Relaxed structures from a DFT study of Se on Ge's site at the coherent twin boundary on (111) in Ge (Fd-3m)

They can include metastable forms, forms that only their symmetry keeps from distorting, and reference structures, such as a clean host or a free molecule. Many lattices were held, and may come from another functional. Learned potentials proposed many of the starting structures, and made any amorphous part.

A periodic cell with the fault and a point defect at one site (239 Ge and 1 Se atoms), relaxed in r2SCAN:
240
Lattice="12.0491 -6.9566 0 0 13.9131 0 0 0 32.8123" pbc="T T T"
Ge 6.038 -3.461 2.438
Ge -0.001 -0.001 2.443
Ge 6.047 3.491 2.432
Ge 10.058 3.479 2.44
Ge 0.021 6.96 2.438
Ge 8.041 6.971 2.44
Ge 10.067 -3.471 2.464
Ge 8.044 0.009 2.451
Ge 4.055 0.071 2.454
Ge 2.089 3.476 2.454
Ge 4.03 6.962 2.451
Ge 2.028 10.454 2.464
Ge 2.04 -1.106 3.241
Ge 0.063 2.32 3.241
Ge 8.041 -4.625 3.257
Ge 6.032 -1.148 3.266
Ge 10.06 -1.148 3.264
Ge 8.051 2.332 3.262
Ge 2.021 5.798 3.266
Ge 6.045 5.806 3.262
Ge 10.042 5.798 3.261
Ge 0.016 9.277 3.256
Ge 4.036 9.286 3.264
Ge 4.088 2.36 3.361
Ge 11.877 -4.576 5.695
Ge 10.048 -1.187 5.72
Ge 6.052 -1.093 5.722
Ge 12.031 2.239 5.707
Ge 8.04 2.308 5.717
Ge 2.08 5.787 5.722
Ge 6.019 5.809 5.717
Ge 10.031 5.791 5.717
Ge 3.996 9.295 5.72
Ge 7.955 9.3 5.708
Ge 1.975 12.573 5.695
Ge 3.781 2.183 5.808
Ge 8.025 -2.311 6.542
Ge 10.03 1.125 6.543
Ge 5.974 1.246 6.478
Ge 11.992 4.535 6.537
Ge 4.066 4.551 6.478
Ge 8.026 4.634 6.526
Ge 2.011 8.105 6.542
Ge 5.989 8.123 6.543
Ge 9.924 8.118 6.537
Ge 4.07 -2.291 6.569
Ge 0.051 4.671 6.569
Se 1.114 0.643 6.956
Ge 4.031 -2.319 9.042
Ge 8.03 -2.321 9.019
Ge 6.049 1.154 8.955
Ge 10.039 1.152 9.019
Ge 8.03 4.636 9.006
Ge 12.035 4.617 9.015
Ge 0.007 4.651 9.042
Ge 4.025 4.661 8.955
Ge 2.005 8.114 9.019
Ge 6.017 8.118 9.019
Ge 10.016 8.114 9.015
Ge 1.976 1.141 9.216
Ge 10.032 -1.161 9.848
Ge 6.033 -1.142 9.842
Ge 4.061 2.344 9.782
Ge 8.029 2.317 9.83
Ge 12.043 2.305 9.848
Ge 2.027 5.796 9.842
Ge 6.021 5.794 9.83
Ge 10.034 5.793 9.834
Ge 4.011 9.269 9.848
Ge 8.017 9.277 9.849
Ge 11.988 -4.616 9.886
Ge 1.996 12.691 9.886
Ge 12.028 -4.632 12.338
Ge 6.026 -1.157 12.297
Ge 10.036 -1.162 12.304
Ge 4 2.309 12.263
Ge 8.026 2.316 12.287
Ge 12.041 2.309 12.303
Ge 2.011 5.797 12.297
Ge 6.02 5.792 12.287
Ge 10.035 5.793 12.293
Ge 4.012 9.272 12.304
Ge 8.02 9.273 12.303
Ge 2.002 12.733 12.337
Ge 10.017 -3.475 13.137
Ge 4.015 -0.002 13.112
Ge 8.029 0.003 13.12
Ge 12.047 -0.009 13.119
Ge 2.006 3.477 13.112
Ge 6.012 3.47 13.099
Ge 10.032 3.474 13.114
Ge 12.037 6.95 13.126
Ge 4.017 6.952 13.119
Ge 8.025 6.951 13.114
Ge 1.999 10.412 13.136
Ge 6.016 10.437 13.119
Ge 10.031 -3.478 15.59
Ge 4.014 0.001 15.573
Ge 8.03 0 15.578
Ge 12.048 -0.004 15.577
Ge 2.008 3.475 15.573
Ge 6.016 3.473 15.563
Ge 10.036 3.476 15.573
Ge 4.016 6.954 15.577
Ge 8.029 6.953 15.573
Ge 12.043 6.953 15.583
Ge 2.003 10.426 15.59
Ge 6.02 10.435 15.578
Ge 8.024 -2.317 16.402
Ge 12.047 -2.323 16.395
Ge 2.004 1.157 16.394
Ge 6.021 1.159 16.394
Ge 10.039 1.158 16.395
Ge 4.014 4.635 16.394
Ge 8.025 4.633 16.388
Ge 12.042 4.633 16.399
Ge 2.006 8.107 16.402
Ge 6.022 8.115 16.395
Ge 10.034 8.112 16.399
Ge 4.012 11.594 16.395
Ge 8.03 4.636 18.849
Ge 4.016 -2.318 18.853
Ge 8.031 -2.317 18.858
Ge 2.008 1.159 18.853
Ge 6.024 1.16 18.853
Ge 10.042 1.16 18.853
Ge 0.001 4.636 18.853
Ge 4.017 4.636 18.853
Ge 12.047 4.637 18.856
Ge 2.009 8.113 18.858
Ge 6.025 8.116 18.853
Ge 10.039 8.115 18.856
Ge 8.032 -4.637 19.673
Ge 2.007 -1.16 19.671
Ge 6.022 -1.158 19.674
Ge 10.041 -1.16 19.671
Ge -0.001 2.318 19.671
Ge 4.016 2.318 19.672
Ge 8.032 2.318 19.671
Ge 2.009 5.794 19.673
Ge 6.024 5.797 19.671
Ge 10.037 5.795 19.671
Ge 0 9.274 19.673
Ge 4.017 9.276 19.671
Ge 8.037 -4.635 22.128
Ge 2.014 -1.157 22.127
Ge 6.029 -1.156 22.129
Ge 10.046 -1.157 22.127
Ge 0.005 2.322 22.127
Ge 4.021 2.321 22.128
Ge 8.037 2.321 22.126
Ge 2.013 5.798 22.128
Ge 6.029 5.799 22.127
Ge 10.044 5.799 22.126
Ge 0.005 9.277 22.128
Ge 4.021 9.278 22.127
Ge 6.029 -3.476 22.95
Ge 10.045 -3.476 22.949
Ge 0.004 0.002 22.945
Ge 8.037 0.002 22.949
Ge 6.029 3.48 22.948
Ge 10.045 3.48 22.949
Ge 0.005 6.958 22.95
Ge 4.02 6.959 22.949
Ge 8.036 6.959 22.949
Ge 2.012 10.437 22.949
Ge 4.021 0.002 22.951
Ge 2.013 3.48 22.951
Ge 6.033 -3.474 25.429
Ge 10.049 -3.474 25.428
Ge 0.01 0.005 25.423
Ge 4.026 0.004 25.43
Ge 8.042 0.004 25.428
Ge 2.017 3.484 25.43
Ge 6.033 3.482 25.427
Ge 10.049 3.483 25.427
Ge 0.008 6.96 25.429
Ge 4.024 6.962 25.428
Ge 8.041 6.961 25.427
Ge 2.016 10.439 25.428
Ge 2.018 -1.154 26.248
Ge 0.01 2.324 26.248
Ge 8.042 2.323 26.248
Ge 6.034 5.802 26.248
Ge 10.054 5.804 26.245
Ge 0.009 9.28 26.25
Ge 8.042 -4.633 26.25
Ge 6.036 -1.155 26.253
Ge 10.051 -1.155 26.251
Ge 4.026 2.324 26.251
Ge 2.018 5.804 26.253
Ge 4.026 9.281 26.251
Ge 8.045 -4.631 28.706
Ge 2.022 -1.151 28.704
Ge 6.039 -1.153 28.71
Ge 10.055 -1.154 28.707
Ge 0.014 2.326 28.704
Ge 4.03 2.326 28.708
Ge 8.046 2.327 28.703
Ge 2.022 5.806 28.71
Ge 6.038 5.804 28.703
Ge 10.058 5.807 28.699
Ge 0.012 9.283 28.706
Ge 4.028 9.284 28.707
Ge 10.056 -5.788 29.521
Ge 4.029 -2.309 29.525
Ge 8.05 -2.313 29.528
Ge 2.022 1.167 29.524
Ge 6.04 1.167 29.525
Ge 10.054 1.167 29.522
Ge 0.015 4.644 29.525
Ge 4.031 4.647 29.525
Ge 8.053 4.649 29.513
Ge 2.022 8.128 29.528
Ge 6.037 8.123 29.522
Ge 0.015 11.603 29.521
Ge 10.057 -5.787 31.98
Ge 4.032 -2.302 31.984
Ge 8.052 -2.311 31.99
Ge 2.029 1.171 31.983
Ge 6.042 1.173 31.982
Ge 10.056 1.167 31.981
Ge 0.023 4.643 31.984
Ge 4.038 4.646 31.982
Ge 8.055 4.651 31.967
Ge 2.025 8.129 31.989
Ge 6.038 8.125 31.981
Ge 0.017 11.604 31.98
Ge 6.039 -3.467 32.795
Ge 10.066 -3.472 32.809
Ge 0.019 0.011 32.795
Ge 4.036 0.016 32.808
Ge 8.049 0.009 32.804
Ge 2.032 3.487 32.808
Ge 6.055 3.496 32.793
Ge 10.059 3.489 32.794
Ge 0.016 6.963 32.795
Ge 4.033 6.966 32.804
Ge 8.05 6.967 32.795
Ge 2.026 10.453 32.808

A periodic cell with the fault and a point defect at one site (239 Ge and 1 Se atoms), relaxed in r2SCAN:
240
Lattice="12.0491 -6.9566 0 0 13.9131 0 0 0 32.8123" pbc="T T T"
Ge 10.033 -3.475 2.432
Ge 4.023 -0.007 2.446
Ge 8.036 -0.001 2.439
Ge 12.047 0.001 2.44
Ge 2.008 3.485 2.446
Ge 6.032 3.481 2.434
Ge 10.04 3.474 2.44
Ge 4.019 6.957 2.44
Ge 8.03 6.956 2.44
Ge 12.043 6.951 2.447
Ge 2.009 10.424 2.432
Ge 6.026 10.43 2.44
Ge 12.042 -4.634 3.243
Ge 4.024 2.321 3.242
Ge 2.01 12.742 3.243
Ge 8.036 -4.64 3.264
Ge 6.033 -1.165 3.26
Ge 10.043 -1.16 3.262
Ge 8.033 2.316 3.264
Ge 2.009 5.804 3.26
Ge 6.024 5.796 3.264
Ge 10.035 5.792 3.26
Ge 0.001 9.276 3.264
Ge 4.019 9.275 3.263
Ge 11.922 -4.561 5.683
Ge 6.031 -1.164 5.716
Ge 10.034 -1.149 5.718
Ge 8.046 2.319 5.719
Ge 12.046 2.308 5.72
Ge 4.151 2.395 5.682
Ge 2.008 5.803 5.716
Ge 6.033 5.805 5.719
Ge 10.037 5.793 5.715
Ge 4.024 9.261 5.718
Ge 8.024 9.276 5.72
Ge 2.012 12.601 5.682
Ge 8.041 -2.322 6.544
Ge 8.029 4.634 6.545
Ge 2.012 8.123 6.544
Ge 12.04 -2.287 6.554
Ge 6.057 1.15 6.555
Se 2.015 1.16 6.56
Ge 10.041 1.158 6.551
Ge 12.028 4.615 6.554
Ge 4.025 4.668 6.555
Ge 6.025 8.113 6.551
Ge 10.013 8.106 6.554
Ge 4.041 11.567 6.554
Ge 8.038 -2.319 9.023
Ge 12.048 -2.311 9.027
Ge 6.038 1.158 9.029
Ge 10.043 1.159 9.027
Ge 4.023 4.647 9.029
Ge 8.034 4.637 9.024
Ge 12.047 4.63 9.027
Ge 2.012 8.118 9.023
Ge 6.028 8.115 9.027
Ge 10.035 8.114 9.027
Ge 4.025 11.586 9.027
Ge 2.015 1.162 9.222
Ge 6.03 -1.162 9.848
Ge 2.01 5.8 9.848
Ge 10.04 5.794 9.849
Ge 8.03 -4.636 9.851
Ge 12.027 -4.624 9.86
Ge 10.039 -1.156 9.852
Ge 4.047 2.335 9.863
Ge 8.041 2.321 9.853
Ge 6.032 5.8 9.853
Ge 0.002 9.269 9.851
Ge 4.02 9.268 9.852
Ge 2.011 12.725 9.859
Ge 8.035 -4.636 12.307
Ge 12.046 -4.633 12.314
Ge 6.029 -1.16 12.304
Ge 10.043 -1.158 12.307
Ge 4.03 2.324 12.317
Ge 8.039 2.321 12.308
Ge 2.012 5.798 12.304
Ge 6.032 5.798 12.309
Ge 10.044 5.797 12.304
Ge 0.005 9.273 12.307
Ge 4.021 9.272 12.307
Ge 2.013 12.745 12.314
Ge 6.027 -3.479 13.122
Ge 10.035 -3.473 13.132
Ge 0.004 0 13.118
Ge 4.02 0 13.118
Ge 8.036 0.001 13.123
Ge 2.012 3.478 13.118
Ge 6.038 3.483 13.135
Ge 10.046 3.478 13.123
Ge 0.003 6.955 13.123
Ge 4.021 6.955 13.123
Ge 8.037 6.958 13.123
Ge 2.012 10.424 13.132
Ge 6.027 -3.478 15.58
Ge 10.04 -3.476 15.587
Ge 0.003 0 15.577
Ge 4.02 0 15.578
Ge 8.035 0 15.58
Ge 2.011 3.478 15.578
Ge 6.032 3.48 15.588
Ge 10.045 3.478 15.58
Ge 0.004 6.956 15.58
Ge 4.02 6.956 15.58
Ge 8.037 6.956 15.58
Ge 2.011 10.43 15.587
Ge 10.044 -5.798 16.398
Ge 4.019 -2.32 16.398
Ge 8.032 -2.318 16.403
Ge 2.01 1.159 16.395
Ge 6.027 1.159 16.398
Ge 10.043 1.158 16.397
Ge 0.002 4.637 16.398
Ge 4.019 4.637 16.398
Ge 8.039 4.639 16.403
Ge 2.011 8.112 16.403
Ge 6.027 8.115 16.397
Ge 0.003 11.594 16.398
Ge 10.044 -5.798 18.855
Ge 4.019 -2.319 18.855
Ge 8.033 -2.318 18.859
Ge 2.011 1.159 18.853
Ge 6.027 1.158 18.855
Ge 10.044 1.159 18.855
Ge 0.003 4.637 18.855
Ge 4.018 4.637 18.855
Ge 8.038 4.638 18.859
Ge 2.011 8.113 18.859
Ge 6.027 8.115 18.855
Ge 0.002 11.594 18.855
Ge 8.035 -4.639 19.671
Ge 2.01 -1.161 19.671
Ge 6.025 -1.16 19.675
Ge 10.043 -1.161 19.671
Ge 0.002 2.318 19.671
Ge 4.018 2.318 19.671
Ge 8.034 2.318 19.672
Ge 2.01 5.794 19.675
Ge 6.026 5.796 19.672
Ge 10.044 5.797 19.675
Ge 0.002 9.274 19.672
Ge 4.018 9.274 19.671
Ge 8.035 -4.639 22.126
Ge 2.011 -1.16 22.125
Ge 6.026 -1.159 22.129
Ge 10.044 -1.16 22.126
Ge 0.003 2.318 22.125
Ge 4.019 2.318 22.125
Ge 8.035 2.318 22.127
Ge 2.01 5.795 22.129
Ge 6.027 5.797 22.127
Ge 10.044 5.797 22.129
Ge 0.002 9.275 22.127
Ge 4.019 9.275 22.126
Ge 6.026 -3.48 22.947
Ge 10.043 -3.48 22.947
Ge 0.003 0 22.948
Ge 4.016 0 22.947
Ge 8.035 -0.001 22.947
Ge 2.009 3.474 22.948
Ge 6.026 3.477 22.947
Ge 10.042 3.477 22.948
Ge 0.001 6.956 22.948
Ge 4.018 6.956 22.948
Ge 8.034 6.955 22.948
Ge 2.01 10.434 22.947
Ge 6.025 -3.48 25.424
Ge 10.042 -3.48 25.425
Ge 0.002 -0.001 25.425
Ge 4.015 0 25.424
Ge 8.034 -0.002 25.424
Ge 2.009 3.475 25.424
Ge 6.025 3.477 25.425
Ge 10.041 3.477 25.425
Ge 0.001 6.956 25.425
Ge 4.017 6.956 25.425
Ge 8.033 6.955 25.425
Ge 2.009 10.434 25.425
Ge 8.035 -4.639 26.245
Ge 2.01 -1.16 26.247
Ge 6.025 -1.16 26.242
Ge 10.043 -1.16 26.246
Ge 0.002 2.318 26.247
Ge 4.018 2.318 26.247
Ge 8.034 2.317 26.246
Ge 2.01 5.795 26.242
Ge 6.026 5.796 26.246
Ge 10.043 5.797 26.243
Ge 0.002 9.275 26.246
Ge 4.018 9.275 26.246
Ge 6.023 -1.161 28.695
Ge 10.041 -1.162 28.701
Ge 0 2.317 28.703
Ge 4.016 2.317 28.703
Ge 8.032 2.316 28.701
Ge 2.008 5.793 28.696
Ge 6.024 5.795 28.701
Ge 10.042 5.796 28.697
Ge 0 9.274 28.701
Ge 4.016 9.274 28.701
Ge 8.033 9.273 28.7
Ge 2.008 12.752 28.703
Ge 4.018 -2.32 29.518
Ge 8.03 -2.319 29.512
Ge 2.009 1.158 29.521
Ge 6.025 1.156 29.518
Ge 10.042 1.158 29.517
Ge 0.002 4.636 29.518
Ge 4.016 4.636 29.518
Ge 8.036 4.637 29.513
Ge 2.009 8.111 29.513
Ge 6.025 8.114 29.517
Ge 10.042 8.113 29.518
Ge 0 11.593 29.519
Ge 8.029 -2.318 31.968
Ge 2.008 1.158 31.98
Ge 6.025 1.158 31.976
Ge 10.042 1.158 31.974
Ge 0 4.637 31.976
Ge 4.017 4.636 31.976
Ge 8.037 4.638 31.97
Ge 2.009 8.109 31.969
Ge 6.025 8.114 31.974
Ge 10.041 8.114 31.976
Ge 0 11.592 31.977
Ge 4.017 11.592 31.976
Ge 6.026 -3.48 32.793
Ge 10.036 -3.477 32.785
Ge 0.001 -0.002 32.797
Ge 4.018 -0.002 32.796
Ge 8.034 -0.002 32.792
Ge 2.009 3.478 32.796
Ge 6.03 3.479 32.786
Ge 10.042 3.477 32.793
Ge 0.001 6.956 32.793
Ge 4.018 6.956 32.793
Ge 8.034 6.955 32.793
Ge 2.009 10.427 32.785

A periodic cell with the fault and a point defect at one site (239 Ge and 1 Se atoms), relaxed in r2SCAN:
240
Lattice="12.0491 -6.9566 0 0 13.9131 0 0 0 32.8123" pbc="T T T"
Ge 10.035 -3.475 2.445
Ge 4.015 -0.023 2.438
Ge 8.037 -0.001 2.444
Ge 12.044 0.005 2.445
Ge 1.985 3.493 2.438
Ge 6.043 3.492 2.438
Ge 10.043 3.482 2.445
Ge 4.015 6.966 2.444
Ge 8.034 6.961 2.445
Ge 12.041 6.955 2.444
Ge 2.005 10.433 2.444
Ge 6.024 10.433 2.445
Ge 4.014 2.321 3.134
Ge 8.032 -4.636 3.27
Ge 12.04 -4.64 3.263
Ge 6.033 -1.161 3.264
Ge 10.042 -1.159 3.272
Ge 8.039 2.316 3.263
Ge 2.008 5.81 3.263
Ge 6.023 5.809 3.263
Ge 10.037 5.798 3.272
Ge -0.001 9.279 3.27
Ge 4.015 9.282 3.272
Ge 1.999 12.752 3.263
Ge 8.032 -4.634 5.727
Ge 12.017 -4.626 5.717
Ge 6.031 -1.191 5.718
Ge 10.032 -1.153 5.729
Se 4.012 2.32 5.735
Ge 8.061 2.331 5.718
Ge 1.981 5.824 5.718
Ge 6.047 5.82 5.718
Ge 10.046 5.804 5.729
Ge 0 9.279 5.727
Ge 4.014 9.269 5.729
Ge 2 12.725 5.717
Ge 8.038 -2.325 6.555
Ge 12.041 -2.313 6.555
Ge 1.853 1.073 6.609
Ge 6.176 1.07 6.608
Ge 10.047 1.162 6.551
Ge 8.037 4.643 6.556
Ge 12.043 4.633 6.553
Ge 4.012 4.821 6.609
Ge 2.002 8.129 6.554
Ge 6.027 8.125 6.551
Ge 10.031 8.119 6.553
Ge 4.015 11.59 6.555
Ge 10.041 -5.793 9.028
Ge 8.032 -2.317 9.028
Ge 12.045 -2.315 9.034
Ge 1.983 1.147 9.048
Ge 6.05 1.146 9.048
Ge 10.039 1.163 9.027
Ge 8.035 4.642 9.034
Ge 4.015 4.671 9.048
Ge 2.007 8.118 9.028
Ge 6.025 8.116 9.027
Ge 0.001 11.596 9.027
Ge 4.015 11.593 9.034
Ge 8.031 -4.636 9.847
Ge 10.035 -1.155 9.849
Ge 4.016 2.321 9.821
Ge 12.047 2.32 9.847
Ge 10.044 5.802 9.849
Ge 4.015 9.272 9.849
Ge 12.038 -4.63 9.859
Ge 6.023 -1.169 9.859
Ge 8.041 2.326 9.859
Ge 1.996 5.805 9.859
Ge 6.033 5.804 9.859
Ge 2.007 12.744 9.859
Ge 8.033 -4.636 12.304
Ge 12.048 -4.632 12.313
Ge 2.011 -1.16 12.313
Ge 6.022 -1.16 12.313
Ge 10.04 -1.157 12.306
Ge 4.016 2.321 12.292
Ge 8.034 2.325 12.313
Ge 2.004 5.799 12.314
Ge 6.029 5.799 12.313
Ge 10.041 5.8 12.306
Ge 0 9.278 12.303
Ge 4.016 9.277 12.306
Ge 10.037 -3.475 13.126
Ge 0 0.002 13.123
Ge 4.016 0.007 13.123
Ge 8.031 0.002 13.123
Ge 12.045 0.004 13.126
Ge 2.012 3.478 13.124
Ge 6.019 3.478 13.123
Ge 10.043 3.482 13.126
Ge 4.015 6.958 13.123
Ge 8.035 6.961 13.126
Ge 2.007 10.433 13.126
Ge 6.024 10.433 13.126
Ge 6.025 -3.479 15.583
Ge 10.039 -3.476 15.583
Ge 0 0.002 15.581
Ge 4.016 0.002 15.58
Ge 8.033 0.001 15.581
Ge 12.048 0.002 15.583
Ge 2.009 3.479 15.581
Ge 6.024 3.479 15.58
Ge 10.042 3.48 15.583
Ge 4.016 6.957 15.581
Ge 8.034 6.959 15.583
Ge 2.007 10.434 15.583
Ge 10.041 -5.796 16.401
Ge 4.015 -2.318 16.398
Ge 8.031 -2.318 16.401
Ge 2.008 1.16 16.399
Ge 6.024 1.16 16.399
Ge 10.039 1.161 16.4
Ge -0.001 4.638 16.398
Ge 4.016 4.638 16.399
Ge 8.032 4.639 16.398
Ge 2.008 8.116 16.401
Ge 6.023 8.116 16.401
Ge 0 11.596 16.401
Ge 10.041 -5.796 18.858
Ge 4.015 -2.319 18.856
Ge 8.031 -2.318 18.858
Ge 12.048 -2.318 18.856
Ge 2.007 1.16 18.857
Ge 6.024 1.16 18.857
Ge 10.039 1.16 18.858
Ge 4.015 4.638 18.857
Ge 8.032 4.638 18.856
Ge 2.007 8.116 18.858
Ge 6.024 8.116 18.858
Ge -0.001 11.595 18.858
Ge 8.031 -4.638 19.674
Ge 2.007 -1.159 19.674
Ge 6.022 -1.159 19.674
Ge 10.039 -1.159 19.674
Ge -0.001 2.32 19.674
Ge 4.015 2.319 19.674
Ge 8.03 2.32 19.674
Ge 12.047 2.319 19.674
Ge 2.006 5.796 19.674
Ge 6.023 5.796 19.674
Ge 10.039 5.797 19.674
Ge 4.014 9.275 19.674
Ge 8.032 -4.638 22.129
Ge 2.008 -1.16 22.128
Ge 6.022 -1.159 22.128
Ge 10.039 -1.16 22.129
Ge -0.001 2.32 22.128
Ge 4.015 2.319 22.129
Ge 8.031 2.319 22.128
Ge 12.048 2.319 22.129
Ge 2.007 5.796 22.128
Ge 6.024 5.797 22.128
Ge 10.04 5.797 22.129
Ge 4.015 9.275 22.129
Ge 12.048 -6.957 22.948
Ge 8.03 0 22.948
Ge 12.047 -0.001 22.95
Ge 10.039 3.477 22.95
Ge 4.014 6.955 22.948
Ge 8.03 6.956 22.95
Ge 2.006 10.434 22.95
Ge 6.022 10.435 22.95
Ge 10.039 -3.479 22.95
Ge 4.014 0 22.951
Ge 2.006 3.478 22.951
Ge 6.022 3.478 22.95
Ge 12.048 -6.957 25.426
Ge 10.039 -3.479 25.428
Ge 4.014 -0.001 25.429
Ge 8.029 0 25.426
Ge 12.046 -0.001 25.428
Ge 2.006 3.477 25.429
Ge 6.022 3.478 25.429
Ge 10.039 3.478 25.428
Ge 4.014 6.955 25.426
Ge 8.03 6.956 25.428
Ge 2.006 10.434 25.428
Ge 6.022 10.434 25.428
Ge 8.031 -4.638 26.249
Ge 12.048 -4.638 26.25
Ge 2.007 -1.16 26.249
Ge 6.023 -1.159 26.249
Ge 10.038 -1.159 26.247
Ge 8.031 2.318 26.249
Ge 12.048 2.319 26.249
Ge 2.007 5.797 26.249
Ge 6.023 5.797 26.249
Ge 10.041 5.798 26.247
Ge 4.015 9.273 26.247
Ge 4.015 2.319 26.251
Ge 12.046 -4.638 28.705
Ge 6.022 -1.16 28.705
Ge 10.035 -1.158 28.702
Ge 4.014 2.319 28.707
Ge 8.03 2.319 28.705
Ge 12.046 2.319 28.704
Ge 2.005 5.797 28.705
Ge 6.022 5.797 28.705
Ge 10.04 5.799 28.701
Ge 4.013 9.272 28.701
Ge 8.03 9.275 28.704
Ge 2.005 12.753 28.705
Ge 10.039 -5.797 29.522
Ge 8.03 -2.319 29.522
Ge 12.044 -2.317 29.518
Ge 2.006 1.16 29.524
Ge 6.023 1.16 29.524
Ge 10.039 1.16 29.522
Ge 4.014 4.638 29.524
Ge 8.033 4.64 29.517
Ge 12.047 4.638 29.522
Ge 2.006 8.116 29.522
Ge 6.022 8.116 29.522
Ge 4.014 11.591 29.517
Ge 10.038 -5.795 31.98
Ge 8.03 -2.319 31.98
Ge 12.04 -2.313 31.974
Ge 2.005 1.161 31.983
Ge 6.022 1.16 31.983
Ge 10.039 1.161 31.98
Ge 4.013 4.64 31.984
Ge 8.036 4.643 31.974
Ge 12.047 4.638 31.98
Ge 2.005 8.117 31.98
Ge 6.023 8.117 31.98
Ge 4.014 11.588 31.974
Ge 6.023 -3.478 32.798
Ge 10.038 -3.476 32.798
Ge 4.014 -0.004 32.792
Ge 8.032 0 32.798
Ge 12.046 0.003 32.799
Ge 2.002 3.483 32.792
Ge 6.027 3.482 32.792
Ge 10.04 3.48 32.798
Ge 4.014 6.96 32.798
Ge 8.032 6.959 32.798
Ge 12.046 6.957 32.798
Ge 2.006 10.435 32.798
